Relaxed point defects in InGeSe3 (R-3)

Each is one defect in a periodic cell, named by the atoms that it adds and removes. Nearby atoms may have rearranged, and its site needn't be the most stable one. Unless it was free, the lattice is the bulk crystal's, which may come from another functional.

One In vacancy (Ge10In9Se30, charge +1, atomic moments summing to 1.3 μB), relaxed in r2SCAN+rVV10:
49
Lattice="0 -7.6216 -6.7636 9.9007 -5.7162 0 -3.3002 -9.5269 6.7636" pbc="T T T"
In 3.304 -9.528 -6.731
Ge 0.005 -7.652 -5.569
Se 8.764 -15.38 -5.008
Se 5.59 -13.358 -5.001
Se 2.143 -11.399 -4.964
Se 8.761 -11.381 -4.971
Se 5.47 -9.604 -4.979
Se 2.298 -7.623 -4.974
Se 7.738 -13.377 -1.923
Se 1.011 -5.723 -1.85
Se 7.616 -17.133 -1.791
Se 4.464 -15.15 -1.773
Se 1.152 -13.388 -1.775
Se 1.127 -9.426 -1.824
Se 7.744 -9.45 -1.78
Se 4.444 -7.68 -1.784
Se 4.279 -11.394 -1.74
Ge 6.599 -11.463 -1.261
Ge 3.319 -17.138 -1.192
Ge 0.011 -11.384 -1.231
Ge 3.246 -5.729 -1.216
In 6.717 -15.141 -0.07
In 3.32 -20.945 0.007
In 6.606 -19.048 -0.007
In 0.008 -15.234 -0.014
In 3.313 -13.35 0.004
In 3.182 -9.45 0.011
In 6.611 -7.65 -0.01
In -0.002 -3.96 -0.008
Ge 3.327 -17.137 1.197
Ge -0.004 -11.364 1.214
Ge 6.631 -11.422 1.209
Ge 3.276 -5.778 1.256
Se -1.125 -13.399 1.739
Se 5.474 -13.423 1.746
Se 5.419 -9.454 1.746
Se 5.626 -17.145 1.772
Se 2.143 -15.166 1.786
Se 2.285 -11.431 1.786
Se 2.091 -7.702 1.798
Se -1.012 -5.815 1.781
Se -1.217 -9.47 1.865
Se 4.308 -15.243 4.982
Se 1.142 -13.26 5.048
Se -2.129 -11.536 5
Se 4.471 -11.499 4.97
Se 1.021 -9.517 4.984
Se -2.156 -7.555 4.995
Ge 6.605 -15.272 5.569

One In vacancy (Ge10In9Se30, charge +3), relaxed in r2SCAN+rVV10:
49
Lattice="0 -7.6216 -6.7636 9.9007 -5.7162 0 -3.3002 -9.5269 6.7636" pbc="T T T"
In 6.61 -11.435 -6.73
Ge -0.003 -7.648 -5.559
Se 8.732 -15.366 -5.002
Se 5.571 -13.387 -4.99
Se 2.116 -11.382 -4.951
Se 8.758 -11.374 -4.962
Se 5.438 -9.602 -4.979
Se 2.289 -7.624 -4.953
Se 7.804 -13.36 -1.917
Se 0.993 -5.68 -1.867
Se 7.638 -17.121 -1.807
Se 4.495 -15.152 -1.774
Se 1.166 -13.383 -1.79
Se 1.162 -9.418 -1.803
Se 7.747 -9.447 -1.774
Se 4.419 -7.66 -1.775
Se 4.273 -11.375 -1.734
Ge 6.6 -11.471 -1.278
Ge 0.032 -11.377 -1.263
Ge 3.337 -17.143 -1.204
Ge 3.225 -5.708 -1.227
In 6.744 -15.139 -0.085
In -0.003 -19.029 0.019
In 6.612 -19.04 -0.033
In 0.014 -15.245 -0.024
In 3.323 -13.347 -0.003
In 6.596 -7.65 -0.03
In -0.021 -3.959 0.01
In 3.201 -9.453 0.052
Ge 3.329 -17.143 1.211
Ge 0.013 -11.376 1.232
Ge 6.648 -11.446 1.215
Ge 3.255 -5.759 1.299
Se -1.13 -13.415 1.714
Se 5.471 -13.446 1.726
Se -0.965 -5.895 1.748
Se 5.631 -17.151 1.778
Se 2.141 -15.169 1.777
Se 2.294 -11.436 1.808
Se 5.446 -9.473 1.765
Se 1.989 -7.652 1.764
Se -1.256 -9.539 1.916
Se 4.296 -15.233 4.975
Se -2.131 -11.53 4.983
Se 4.476 -11.508 4.966
Se 1.041 -9.499 4.958
Se -2.14 -7.565 4.989
Se 1.145 -13.246 5.065
Ge 6.592 -15.272 5.561

One In vacancy (Ge10In9Se30, charge -1, atomic moments summing to 1.3 μB), relaxed in r2SCAN+rVV10:
49
Lattice="0 -7.6216 -6.7636 9.9007 -5.7162 0 -3.3002 -9.5269 6.7636" pbc="T T T"
In 3.282 -9.544 -6.739
Ge -0.007 -7.647 -5.579
Se 8.768 -15.354 -4.998
Se 5.591 -13.342 -5.037
Se 2.146 -11.396 -4.975
Se 8.743 -11.373 -4.99
Se 5.468 -9.611 -4.993
Se 2.293 -7.622 -4.988
Se 7.76 -13.381 -1.872
Se 1.127 -9.451 -1.857
Se 7.614 -17.144 -1.774
Se 4.479 -15.149 -1.753
Se 1.155 -13.402 -1.759
Se 7.734 -9.457 -1.784
Se 4.447 -7.676 -1.798
Se 0.998 -5.737 -1.848
Se 4.286 -11.401 -1.739
Ge 3.318 -17.128 -1.185
Ge 6.605 -11.469 -1.217
Ge 0.014 -11.391 -1.21
Ge 3.238 -5.73 -1.211
In 6.605 -19.033 0.011
In 0.007 -15.245 -0.011
In 6.76 -15.133 -0.024
In 3.332 -13.326 0.012
In 3.158 -9.44 -0.014
In 6.601 -7.661 0.003
In -0.017 -3.99 0.001
Ge 3.327 -17.145 1.194
Ge -0.019 -11.374 1.207
Ge 6.644 -11.412 1.196
Ge 3.271 -5.773 1.205
Se -1.117 -13.42 1.743
Se 5.399 -9.458 1.734
Se 5.621 -17.126 1.765
Se 2.151 -15.177 1.79
Se 5.481 -13.404 1.767
Se 2.281 -11.43 1.767
Se -1.158 -9.46 1.841
Se 2.112 -7.695 1.801
Se -1.012 -5.736 1.821
Se 4.309 -15.26 4.976
Se 1.133 -13.258 5.023
Se -2.143 -11.548 5.007
Se 4.468 -11.489 4.97
Se 1.018 -9.529 4.993
Se -2.166 -7.559 4.995
Ge 6.604 -15.278 5.571
In 3.306 -13.342 6.741

One In vacancy (Ge10In9Se30, charge -3), relaxed in r2SCAN+rVV10:
49
Lattice="0 -7.6216 -6.7636 9.9007 -5.7162 0 -3.3002 -9.5269 6.7636" pbc="T T T"
Ge -0.008 -7.658 -5.585
Se 8.79 -15.375 -5.013
Se 5.605 -13.317 -5.042
Se 2.155 -11.4 -5.008
Se 8.743 -11.377 -4.997
Se 5.474 -9.605 -5.002
Se 2.301 -7.644 -5.012
Se 7.744 -13.339 -1.889
Se 1.03 -5.729 -1.887
Se 1.158 -13.429 -1.758
Se 7.719 -9.454 -1.764
Se 1.068 -9.44 -1.841
Se 4.458 -7.671 -1.801
Se 7.61 -17.143 -1.742
Se 4.509 -15.152 -1.738
Se 4.25 -11.363 -1.741
Ge 3.326 -17.115 -1.18
Ge 6.571 -11.464 -1.193
Ge 0.029 -11.396 -1.195
Ge 3.244 -5.717 -1.224
In 6.62 -19.011 0.041
In 0.012 -15.243 -0.017
In 6.864 -15.071 -0.02
In 3.341 -13.3 -0.011
In 3.071 -9.397 -0.024
In 6.578 -7.681 0.036
In -0.012 -4.099 -0.009
In 3.273 -1.958 -0.006
Ge 3.337 -17.144 1.192
Ge -0.023 -11.401 1.189
Ge 6.631 -11.385 1.189
Ge 3.283 -5.78 1.157
Se -1.109 -13.456 1.749
Se 5.344 -9.458 1.747
Se 5.619 -17.106 1.779
Se 2.157 -15.177 1.783
Se 5.481 -13.396 1.758
Se 2.279 -11.436 1.768
Se 2.14 -7.669 1.833
Se -1.158 -9.516 1.903
Se -1.049 -5.718 1.86
Se 4.313 -15.267 4.982
Se 1.17 -13.257 4.992
Se -2.163 -11.559 4.998
Se 4.48 -11.482 4.988
Se 1.022 -9.54 4.997
Se -2.176 -7.556 4.997
Ge 6.609 -15.284 5.569
In 3.304 -13.351 6.736

One In vacancy (Ge10In9Se30, charge +2, atomic moments summing to 0.7 μB), relaxed in r2SCAN+rVV10:
49
Lattice="0 -7.6216 -6.7636 9.9007 -5.7162 0 -3.3002 -9.5269 6.7636" pbc="T T T"
In 6.613 -11.431 -6.753
In 3.296 -9.508 -6.718
Ge -0.005 -7.649 -5.559
Se 8.744 -15.368 -4.996
Se 5.579 -13.369 -5.007
Se 8.757 -11.375 -4.97
Se 5.459 -9.603 -4.978
Se 2.287 -7.612 -4.96
Se 2.128 -11.396 -4.949
Se 7.774 -13.382 -1.902
Se 7.632 -17.133 -1.798
Se 4.473 -15.152 -1.771
Se 1.161 -13.394 -1.775
Se 7.739 -9.453 -1.787
Se 1.158 -9.437 -1.847
Se 4.427 -7.662 -1.785
Se 0.985 -5.707 -1.841
Se 4.288 -11.396 -1.739
Ge 6.609 -11.474 -1.264
Ge 0.03 -11.381 -1.27
Ge 3.321 -17.141 -1.202
Ge 3.22 -5.72 -1.228
In 6.713 -15.147 -0.07
In 6.609 -19.046 -0.023
In 0.009 -15.24 -0.016
In 3.332 -13.348 0.008
In 3.197 -9.458 0.012
In 6.607 -7.65 -0.025
In -0.019 -3.945 -0.002
Ge 3.329 -17.138 1.207
Ge 0.009 -11.359 1.217
Ge 6.632 -11.432 1.21
Ge 3.262 -5.773 1.289
Se -1.122 -13.391 1.721
Se 5.432 -9.457 1.745
Se 5.631 -17.15 1.765
Se 2.147 -15.167 1.788
Se 5.479 -13.434 1.755
Se 2.293 -11.432 1.784
Se 2.071 -7.694 1.797
Se -0.995 -5.836 1.774
Se -1.212 -9.478 1.862
Se 4.301 -15.242 4.977
Se -2.131 -11.533 5.009
Se 4.467 -11.499 4.96
Se 1.022 -9.515 4.981
Se -2.149 -7.564 4.992
Se 1.127 -13.253 5.069
Ge 6.597 -15.273 5.565

One In vacancy (Ge10In9Se30, charge -2, atomic moments summing to 0.7 μB), relaxed in r2SCAN+rVV10:
49
Lattice="0 -7.6216 -6.7636 9.9007 -5.7162 0 -3.3002 -9.5269 6.7636" pbc="T T T"
Ge -0.008 -7.653 -5.582
Se 8.775 -15.366 -5.005
Se 5.604 -13.322 -5.029
Se 2.154 -11.402 -4.999
Se 8.742 -11.375 -4.993
Se 5.476 -9.607 -4.998
Se 2.298 -7.642 -5.007
Se 7.763 -13.346 -1.874
Se 1.099 -9.459 -1.851
Se 1.02 -5.741 -1.86
Se 7.61 -17.143 -1.75
Se 1.149 -13.426 -1.759
Se 7.73 -9.453 -1.768
Se 4.465 -7.686 -1.808
Se 4.492 -15.148 -1.744
Se 4.264 -11.376 -1.742
Ge 3.323 -17.122 -1.181
Ge 6.581 -11.459 -1.218
Ge 0.024 -11.398 -1.196
Ge 3.262 -5.737 -1.216
In 6.616 -19.025 0.036
In 0.004 -15.243 -0.009
In 6.812 -15.103 -0.025
In 3.322 -13.316 -0.006
In 3.087 -9.412 -0.031
In 6.587 -7.664 0.026
In -0.009 -4.028 0
In 3.282 -1.952 0.003
Ge 3.332 -17.143 1.194
Ge -0.022 -11.392 1.2
Ge 6.639 -11.387 1.199
Ge 3.285 -5.779 1.176
Se 5.484 -13.394 1.747
Se 5.352 -9.458 1.728
Se 5.619 -17.119 1.776
Se 2.149 -15.178 1.785
Se -1.117 -13.436 1.766
Se 2.28 -11.439 1.769
Se 2.136 -7.686 1.818
Se -1.035 -5.717 1.838
Se -1.153 -9.479 1.875
Se 4.311 -15.258 4.982
Se 1.148 -13.265 4.99
Se -2.149 -11.548 4.995
Se 4.476 -11.488 4.986
Se 1.02 -9.54 5.002
Se -2.172 -7.554 4.998
Ge 6.606 -15.278 5.571
In 3.302 -13.339 6.737

One Ge vacancy (Ge9In10Se30, charge +2), loosely relaxed in r2SCAN+rVV10:
49
Lattice="0 -7.6216 -6.7636 9.9007 -5.7162 0 -3.3002 -9.5269 6.7636" pbc="T T T"
In 3.28 -9.512 -6.719
Se -0.065 -7.492 -5.269
Se 5.64 -13.256 -5.057
Se 8.823 -15.333 -4.965
Se 2.13 -11.344 -4.987
Se 5.501 -9.634 -4.98
Se 2.282 -7.62 -4.939
Se 7.633 -16.987 -1.88
Se 4.429 -15.137 -1.758
Se 1.166 -13.362 -1.808
Se 7.747 -13.341 -1.769
Se 4.28 -11.391 -1.768
Se 1.141 -9.391 -1.756
Se 7.716 -9.405 -1.763
Se 4.448 -7.661 -1.82
Se 0.947 -5.713 -1.795
Ge 3.272 -17.111 -1.177
Ge 0.012 -11.382 -1.202
Ge 6.565 -11.39 -1.164
Ge 3.242 -5.718 -1.221
In 6.671 -18.753 -0.174
In 0.061 -15.16 -0.018
In 6.587 -15.136 0.019
In 3.291 -13.289 0.015
In 3.282 -9.499 0.001
In 6.526 -7.645 0.018
In -0.012 -3.842 -0.034
In -0.019 -7.601 0.051
Ge 3.302 -17.143 1.2
Ge -0.035 -11.389 1.175
Ge 6.582 -11.401 1.213
Ge 3.306 -5.676 1.161
Se -1.227 -13.398 1.715
Se 5.6 -17.179 1.777
Se 2.119 -15.188 1.826
Se 5.424 -13.389 1.813
Se 2.256 -11.42 1.785
Se -1.191 -9.428 1.814
Se 5.427 -9.423 1.829
Se 2.184 -7.66 1.787
Se -1.026 -5.671 1.818
Se 0.968 -13.207 4.859
Se 4.446 -11.488 5.013
Se 0.975 -9.519 5.013
Se 4.317 -15.2 5.14
Se -2.201 -11.384 5.093
Se -2.2 -7.521 5.133
Ge 6.567 -15.18 5.777
In 3.006 -13.251 6.557

One Ge vacancy (Ge9In10Se30, charge -2), relaxed in r2SCAN+rVV10:
49
Lattice="0 -7.6216 -6.7636 9.9007 -5.7162 0 -3.3002 -9.5269 6.7636" pbc="T T T"
Se 8.863 -15.161 -5.241
Se 8.859 -11.561 -5.235
Se 2.062 -7.62 -5.248
Se 5.454 -9.616 -5.05
Se 5.601 -13.345 -4.972
Se 2.134 -11.378 -4.956
Se 7.738 -9.485 -1.871
Se 7.617 -17.158 -1.802
Se 4.434 -15.159 -1.801
Se 1.149 -13.409 -1.775
Se 7.771 -13.427 -1.82
Se 4.297 -11.444 -1.792
Se 1.137 -9.443 -1.791
Se 4.466 -7.667 -1.809
Se 1.003 -5.709 -1.774
Ge 3.282 -17.163 -1.25
Ge -0.003 -11.431 -1.184
Ge 6.606 -11.446 -1.24
Ge 3.301 -5.701 -1.173
In 0.012 -3.729 -0.054
In 6.595 -19.123 0.003
In -0.066 -15.267 -0.004
In 6.604 -15.262 -0.046
In 3.289 -13.36 0.001
In 3.318 -9.503 -0.044
In 0.001 -7.603 -0.002
In 6.675 -7.585 -0.046
Ge 3.299 -17.164 1.125
Ge 6.607 -11.432 1.136
Ge -0.002 -11.423 1.194
Ge 3.32 -5.699 1.202
Se 5.597 -17.155 1.728
Se 5.469 -13.421 1.746
Se 2.307 -11.42 1.748
Se 5.462 -9.448 1.726
Se -1.011 -5.697 1.748
Se 2.139 -15.197 1.763
Se -1.137 -13.381 1.828
Se -1.166 -9.442 1.772
Se 2.171 -7.705 1.755
Se 4.471 -11.483 4.909
Se 1 -9.514 4.925
Se 1.145 -13.251 4.999
Se 4.533 -15.236 5.186
Se -2.253 -11.3 5.174
Se -2.263 -7.707 5.206
Ge 6.595 -15.245 6.74
In 3.355 -13.361 6.731
In -0.058 -11.409 6.74

One Ge vacancy (Ge9In10Se30, charge -4), relaxed in r2SCAN+rVV10:
49
Lattice="0 -7.6216 -6.7636 9.9007 -5.7162 0 -3.3002 -9.5269 6.7636" pbc="T T T"
Se 8.773 -15.277 -5.117
Se 8.779 -11.418 -5.126
Se 5.446 -9.621 -5.089
Se 2.231 -7.586 -5.136
Se 5.579 -13.365 -4.938
Se 2.118 -11.385 -4.918
Se 7.702 -9.477 -1.884
Se 7.611 -17.165 -1.768
Se 4.445 -15.155 -1.821
Se 1.159 -13.397 -1.766
Se 7.767 -13.428 -1.818
Se 4.295 -11.465 -1.804
Se 1.125 -9.452 -1.79
Se 4.448 -7.675 -1.777
Se 1.002 -5.699 -1.754
Ge 3.297 -17.168 -1.286
Ge 6.602 -11.438 -1.252
Ge -0.008 -11.436 -1.164
Ge 3.299 -5.693 -1.147
In 6.592 -19.194 -0.01
In -0.098 -15.303 -0.031
In 6.595 -15.273 -0.034
In 3.293 -13.366 0.005
In 3.314 -9.497 -0.047
In 0.006 -7.59 -0.011
In 6.714 -7.564 -0.024
In -0.005 -3.665 -0.04
Ge 3.299 -17.178 1.092
Ge 6.611 -11.424 1.126
Ge 0.002 -11.427 1.214
Ge 3.309 -5.692 1.231
Se 5.593 -17.154 1.709
Se 2.166 -15.191 1.732
Se 5.479 -13.409 1.749
Se 5.441 -9.463 1.724
Se -1.007 -5.706 1.726
Se -1.105 -13.391 1.824
Se 2.31 -11.395 1.762
Se -1.162 -9.436 1.772
Se 2.16 -7.703 1.771
Se 4.485 -11.472 4.851
Se 1.03 -9.493 4.872
Se 1.151 -13.249 5.044
Se 4.361 -15.271 5.083
Se -2.173 -11.447 5.081
Se -2.171 -7.586 5.082
Ge 6.602 -15.244 6.737
In 3.407 -13.397 6.725
In -0.095 -11.36 6.746

One Ge vacancy (Ge9In10Se30, charge +1, atomic moments summing to 0.6 μB), relaxed in r2SCAN+rVV10:
49
Lattice="0 -7.6216 -6.7636 9.9007 -5.7162 0 -3.3002 -9.5269 6.7636" pbc="T T T"
In 3.289 -9.452 -6.674
Se 5.584 -13.253 -5.06
Se -0.008 -7.607 -5.12
Se 8.524 -15.41 -5.032
Se 2.094 -11.304 -4.974
Se 5.567 -9.652 -4.986
Se 2.515 -7.461 -5.002
Se 7.631 -17.017 -1.866
Se 4.456 -15.149 -1.78
Se 1.17 -13.357 -1.812
Se 7.733 -13.366 -1.78
Se 4.279 -11.401 -1.78
Se 1.128 -9.382 -1.787
Se 7.703 -9.433 -1.819
Se 4.417 -7.632 -1.822
Se 0.909 -5.674 -1.785
Ge 3.3 -17.123 -1.194
Ge 0.012 -11.377 -1.205
Ge 6.568 -11.4 -1.179
Ge 3.204 -5.681 -1.222
In 6.69 -18.806 -0.157
In 0.08 -15.166 -0.048
In 6.59 -15.156 0.026
In 3.319 -13.301 0
In 3.26 -9.499 -0.02
In -0.034 -7.59 0.026
In 6.493 -7.63 -0.047
In -0.076 -3.789 0.023
Ge 3.333 -17.145 1.184
Ge -0.032 -11.392 1.174
Ge 6.575 -11.401 1.197
Ge 3.268 -5.641 1.159
Se -1.195 -13.391 1.723
Se 5.629 -17.193 1.773
Se 2.211 -15.153 1.806
Se 5.432 -13.387 1.803
Se 2.26 -11.415 1.766
Se 5.363 -9.454 1.799
Se -1.179 -9.426 1.804
Se 2.161 -7.642 1.77
Se -1.038 -5.721 1.811
Se 0.967 -13.184 4.883
Se 4.468 -11.5 5.004
Se 1.019 -9.524 4.969
Se 4.368 -15.182 5.155
Se -2.211 -11.37 5.164
Se -2.223 -7.565 5.169
Ge 6.571 -15.195 5.988
In 3.03 -13.274 6.555

One Ge vacancy (Ge9In10Se30, charge -1, atomic moments summing to 0.7 μB), loosely relaxed in r2SCAN+rVV10:
49
Lattice="0 -7.6216 -6.7636 9.9007 -5.7162 0 -3.3002 -9.5269 6.7636" pbc="T T T"
Se 2.058 -7.632 -5.257
Se 8.854 -15.149 -5.239
Se 8.854 -11.577 -5.246
Se 5.602 -13.344 -4.983
Se 2.139 -11.377 -4.96
Se 5.453 -9.617 -5.032
Se 7.754 -9.479 -1.856
Se 7.607 -17.17 -1.799
Se 4.439 -15.157 -1.801
Se 1.146 -13.413 -1.783
Se 7.777 -13.422 -1.824
Se 4.296 -11.441 -1.79
Se 1.126 -9.45 -1.786
Se 4.469 -7.674 -1.819
Se 1.016 -5.703 -1.779
Ge 6.608 -11.444 -1.254
Ge 3.281 -17.159 -1.249
Ge -0.012 -11.442 -1.181
Ge 3.314 -5.7 -1.183
In 6.651 -7.591 -0.05
In 6.577 -19.11 -0.002
In -0.041 -15.26 0.004
In 6.602 -15.259 -0.049
In 3.294 -13.364 -0.002
In 3.31 -9.498 -0.041
In 0.003 -7.608 -0.001
In 0.029 -3.739 -0.047
Ge 3.289 -17.166 1.133
Ge 6.618 -11.422 1.134
Ge -0.005 -11.425 1.208
Ge 3.319 -5.703 1.199
Se 5.586 -17.156 1.734
Se 5.479 -13.415 1.737
Se 2.306 -11.421 1.747
Se 5.465 -9.446 1.731
Se -0.998 -5.685 1.743
Se 2.14 -15.191 1.774
Se -1.154 -13.387 1.816
Se -1.173 -9.445 1.774
Se 2.164 -7.705 1.756
Se 4.464 -11.484 4.911
Se 0.997 -9.515 4.935
Se 1.145 -13.247 4.98
Se 4.54 -15.223 5.199
Se -2.247 -11.285 5.181
Se -2.258 -7.72 5.211
Ge 6.597 -15.25 6.741
In 3.334 -13.344 6.728
In -0.038 -11.424 6.743

One Ge vacancy (Ge9In10Se30, charge -3, atomic moments summing to 0.6 μB), relaxed in r2SCAN+rVV10:
49
Lattice="0 -7.6216 -6.7636 9.9007 -5.7162 0 -3.3002 -9.5269 6.7636" pbc="T T T"
Se 8.815 -15.219 -5.186
Se 8.816 -11.493 -5.182
Se 2.15 -7.608 -5.19
Se 5.453 -9.618 -5.071
Se 5.592 -13.358 -4.955
Se 2.124 -11.384 -4.937
Se 7.721 -9.48 -1.879
Se 7.615 -17.161 -1.785
Se 4.438 -15.161 -1.802
Se 1.153 -13.404 -1.765
Se 7.769 -13.426 -1.821
Se 4.295 -11.453 -1.796
Se 1.131 -9.446 -1.793
Se 4.455 -7.67 -1.796
Se 1.004 -5.706 -1.764
Ge 3.285 -17.169 -1.264
Ge -0.005 -11.432 -1.172
Ge 6.604 -11.441 -1.249
Ge 3.302 -5.695 -1.161
In 0.006 -3.696 -0.051
In 6.596 -19.162 -0.002
In -0.086 -15.284 -0.009
In 6.602 -15.267 -0.042
In 3.289 -13.362 0.006
In 3.315 -9.498 -0.049
In 0.001 -7.596 -0.009
In 6.692 -7.573 -0.041
Ge 3.302 -17.17 1.112
Ge 6.609 -11.431 1.128
Ge -0.003 -11.423 1.205
Ge 3.317 -5.694 1.215
Se 5.599 -17.156 1.715
Se 2.15 -15.195 1.748
Se 5.473 -13.418 1.747
Se 5.454 -9.456 1.717
Se -1.01 -5.699 1.733
Se -1.121 -13.383 1.832
Se 2.307 -11.407 1.752
Se -1.166 -9.436 1.773
Se 2.164 -7.701 1.756
Se 4.478 -11.478 4.887
Se 1.01 -9.503 4.907
Se 1.149 -13.247 5.02
Se 4.45 -15.251 5.136
Se -2.21 -11.369 5.129
Se -2.214 -7.645 5.143
Ge 6.601 -15.242 6.742
In 3.378 -13.383 6.729
In -0.077 -11.389 6.746

One Se vacancy (Ge10In10Se29, charge +2), relaxed in r2SCAN+rVV10:
49
Lattice="0 -7.6216 -6.7636 9.9007 -5.7162 0 -3.3002 -9.5269 6.7636" pbc="T T T"
In 6.574 -11.401 -6.723
Ge 9.482 -13.351 -5.581
Se 2.187 -11.264 -5.067
Se 5.595 -13.334 -5.006
Se 5.35 -9.565 -4.997
Se 8.709 -15.388 -4.876
Se 8.71 -11.316 -4.839
Se 1.28 -13.259 -1.916
Se 7.586 -17.154 -1.782
Se 4.42 -15.159 -1.772
Se 7.771 -13.39 -1.766
Se 4.327 -11.437 -1.766
Se 1.132 -9.393 -1.791
Se 4.444 -7.73 -1.835
Se 1.005 -5.71 -1.794
Se 7.746 -9.423 -1.728
Ge 3.303 -17.154 -1.189
Ge -0.007 -11.382 -1.225
Ge 3.296 -5.759 -1.228
Ge 6.608 -11.427 -1.148
In 0.196 -15.015 -0.267
In 6.588 -19.001 0.049
In 6.611 -15.228 -0.013
In 3.27 -9.536 -0.021
In 6.485 -7.697 0.015
In -0.007 -7.635 0.031
In -0.016 -3.863 0.029
In 3.378 -13.308 0.055
Ge 3.303 -5.689 1.148
Ge 3.275 -17.145 1.186
Ge 0.013 -11.456 1.152
Ge 6.607 -11.428 1.227
Se 2.057 -15.196 1.749
Se -1.101 -13.512 1.689
Se 5.561 -17.135 1.808
Se 5.494 -13.436 1.817
Se 2.293 -11.424 1.779
Se -1.171 -9.514 1.803
Se 5.391 -9.481 1.831
Se 2.167 -7.668 1.779
Se -0.992 -5.735 1.822
Se 1.262 -13.392 4.846
Se -2.104 -11.551 5.003
Se 4.451 -11.535 5.014
Se 0.985 -9.538 4.973
Se -2.138 -7.506 5.033
Se 4.45 -15.253 5.159
Ge 6.796 -15.258 5.627
In 0.175 -11.647 6.517

One Se vacancy (Ge10In10Se29, charge -2), relaxed in r2SCAN+rVV10:
49
Lattice="0 -7.6216 -6.7636 9.9007 -5.7162 0 -3.3002 -9.5269 6.7636" pbc="T T T"
Ge 0.273 -7.592 -5.079
Se 8.691 -15.341 -5.022
Se 5.562 -13.289 -4.981
Se 8.615 -11.349 -5.039
Se 5.473 -9.558 -5.013
Se 2.09 -11.3 -4.943
Se 7.617 -17.198 -1.762
Se 4.532 -15.148 -1.804
Se 1.129 -13.493 -1.805
Se 7.789 -13.405 -1.799
Se 4.291 -11.422 -1.812
Se 1.122 -9.48 -1.765
Se 7.706 -9.443 -1.793
Se 4.439 -7.619 -1.792
Se 0.992 -5.701 -1.759
Ge 3.371 -17.163 -1.302
Ge 0.01 -11.51 -1.196
Ge 6.592 -11.435 -1.22
Ge 3.295 -5.616 -1.184
In -0.007 -15.627 -0.089
In 3.271 -13.39 -0.062
In 6.64 -15.272 -0.019
In 3.308 -9.5 -0.041
In 0.009 -7.621 0.017
In 6.611 -7.575 0.017
In 0.011 -3.724 -0.016
In 6.614 -19.15 0.055
In -0.14 -18.626 0.136
Ge 3.339 -17.167 1.086
Ge 0.014 -11.541 1.177
Ge 6.59 -11.445 1.155
Ge 3.282 -5.622 1.186
Se 2.113 -15.235 1.703
Se 5.466 -13.446 1.732
Se 2.325 -11.488 1.713
Se 2.175 -7.661 1.734
Se 5.621 -17.135 1.751
Se -1.107 -13.554 1.761
Se -1.126 -9.54 1.782
Se 5.413 -9.481 1.759
Se -1.023 -5.744 1.764
Se 1.224 -9.523 4.608
Se 4.55 -11.511 4.922
Se 1.049 -13.105 5.041
Se -2.213 -11.431 4.994
Se -2.184 -7.631 5.035
Se 4.348 -15.233 5.072
Ge 6.585 -15.256 5.976
In 3.25 -13.295 6.698

One Se vacancy (Ge10In10Se29, charge -4), loosely relaxed in r2SCAN+rVV10:
49
Lattice="0 -7.6216 -6.7636 9.9007 -5.7162 0 -3.3002 -9.5269 6.7636" pbc="T T T"
In 3.076 -9.19 -6.578
Ge 0.516 -7.593 -5.255
Se 8.799 -15.302 -5.084
Se 8.743 -11.389 -5.093
Se 5.586 -13.32 -4.97
Se 5.564 -9.59 -4.965
Se 2.05 -11.477 -4.877
Se 7.641 -17.158 -1.756
Se 4.463 -15.158 -1.801
Se 7.772 -13.399 -1.827
Se 4.271 -11.453 -1.81
Se 1.121 -9.479 -1.762
Se 7.709 -9.469 -1.821
Se 4.456 -7.662 -1.775
Se 1.024 -5.723 -1.779
Se 1.056 -13.485 -1.707
Ge 3.263 -17.172 -1.295
Ge 6.572 -11.44 -1.236
Ge 3.321 -5.658 -1.15
Ge 0.006 -11.479 -1.074
In 0.061 -3.676 -0.08
In 3.297 -20.89 -0.037
In 6.682 -19.176 -0.002
In 6.591 -15.259 -0.033
In 3.192 -13.438 -0.027
In 3.304 -9.542 -0.041
In 0.019 -7.58 -0.004
In 6.677 -7.579 0.015
In -0.187 -15.619 0.145
Ge 3.327 -17.16 1.094
Ge 6.605 -11.448 1.14
Ge 3.291 -5.71 1.224
Ge -0.027 -11.416 1.32
Se 5.64 -17.159 1.671
Se 5.432 -13.411 1.724
Se 2.331 -11.472 1.731
Se 5.45 -9.469 1.742
Se -1.172 -9.343 1.746
Se 2.191 -7.754 1.74
Se -1.006 -5.658 1.715
Se -1.091 -13.436 1.843
Se 2.287 -15.198 1.856
Se 1.11 -9.556 4.665
Se -2.343 -11.474 4.783
Se -2.31 -7.569 4.833
Se 4.517 -11.477 4.926
Se 4.33 -15.219 5.084
Se 1.053 -13.158 5.065
Ge 6.638 -15.239 5.824

One Se vacancy (Ge10In10Se29, charge +1, atomic moments summing to 0.6 μB), loosely relaxed in r2SCAN+rVV10:
49
Lattice="0 -7.6216 -6.7636 9.9007 -5.7162 0 -3.3002 -9.5269 6.7636" pbc="T T T"
In 6.631 -11.475 -6.736
Ge 0.07 -7.625 -5.217
Se 2.176 -11.272 -5.051
Se 8.689 -15.355 -4.954
Se 5.585 -13.336 -4.972
Se 5.346 -9.575 -5.038
Se 8.68 -11.326 -4.924
Se 1.254 -13.266 -1.923
Se 7.572 -17.163 -1.788
Se 4.397 -15.154 -1.79
Se 7.76 -13.402 -1.784
Se 4.315 -11.437 -1.772
Se 1.126 -9.399 -1.782
Se 7.746 -9.439 -1.767
Se 4.466 -7.716 -1.803
Se 0.999 -5.702 -1.778
Ge 3.278 -17.157 -1.225
Ge -0.026 -11.386 -1.232
Ge 6.606 -11.428 -1.179
Ge 3.292 -5.756 -1.208
In 0.131 -15.023 -0.289
In 6.594 -15.243 -0.036
In 3.348 -13.317 0.037
In 3.297 -9.524 -0.015
In -0.022 -7.619 0.024
In 6.585 -7.622 0.007
In -0.027 -3.81 0.036
In 6.567 -19.049 0.054
Ge -0.002 -11.451 1.147
Ge 3.258 -17.153 1.152
Ge 6.601 -11.429 1.198
Ge 3.305 -5.688 1.169
Se 2.021 -15.209 1.712
Se -1.11 -13.498 1.702
Se 5.543 -17.123 1.772
Se 5.478 -13.438 1.785
Se 2.282 -11.428 1.765
Se -1.187 -9.508 1.792
Se 5.414 -9.473 1.798
Se 2.154 -7.673 1.774
Se -1.004 -5.739 1.805
Se 1.261 -13.395 4.861
Se 0.962 -9.539 4.947
Se -2.124 -11.506 5.036
Se 4.44 -11.518 4.98
Se 4.465 -15.255 5.106
Se -2.177 -7.549 5.05
Ge 6.732 -15.263 5.853
In 0.15 -11.65 6.511
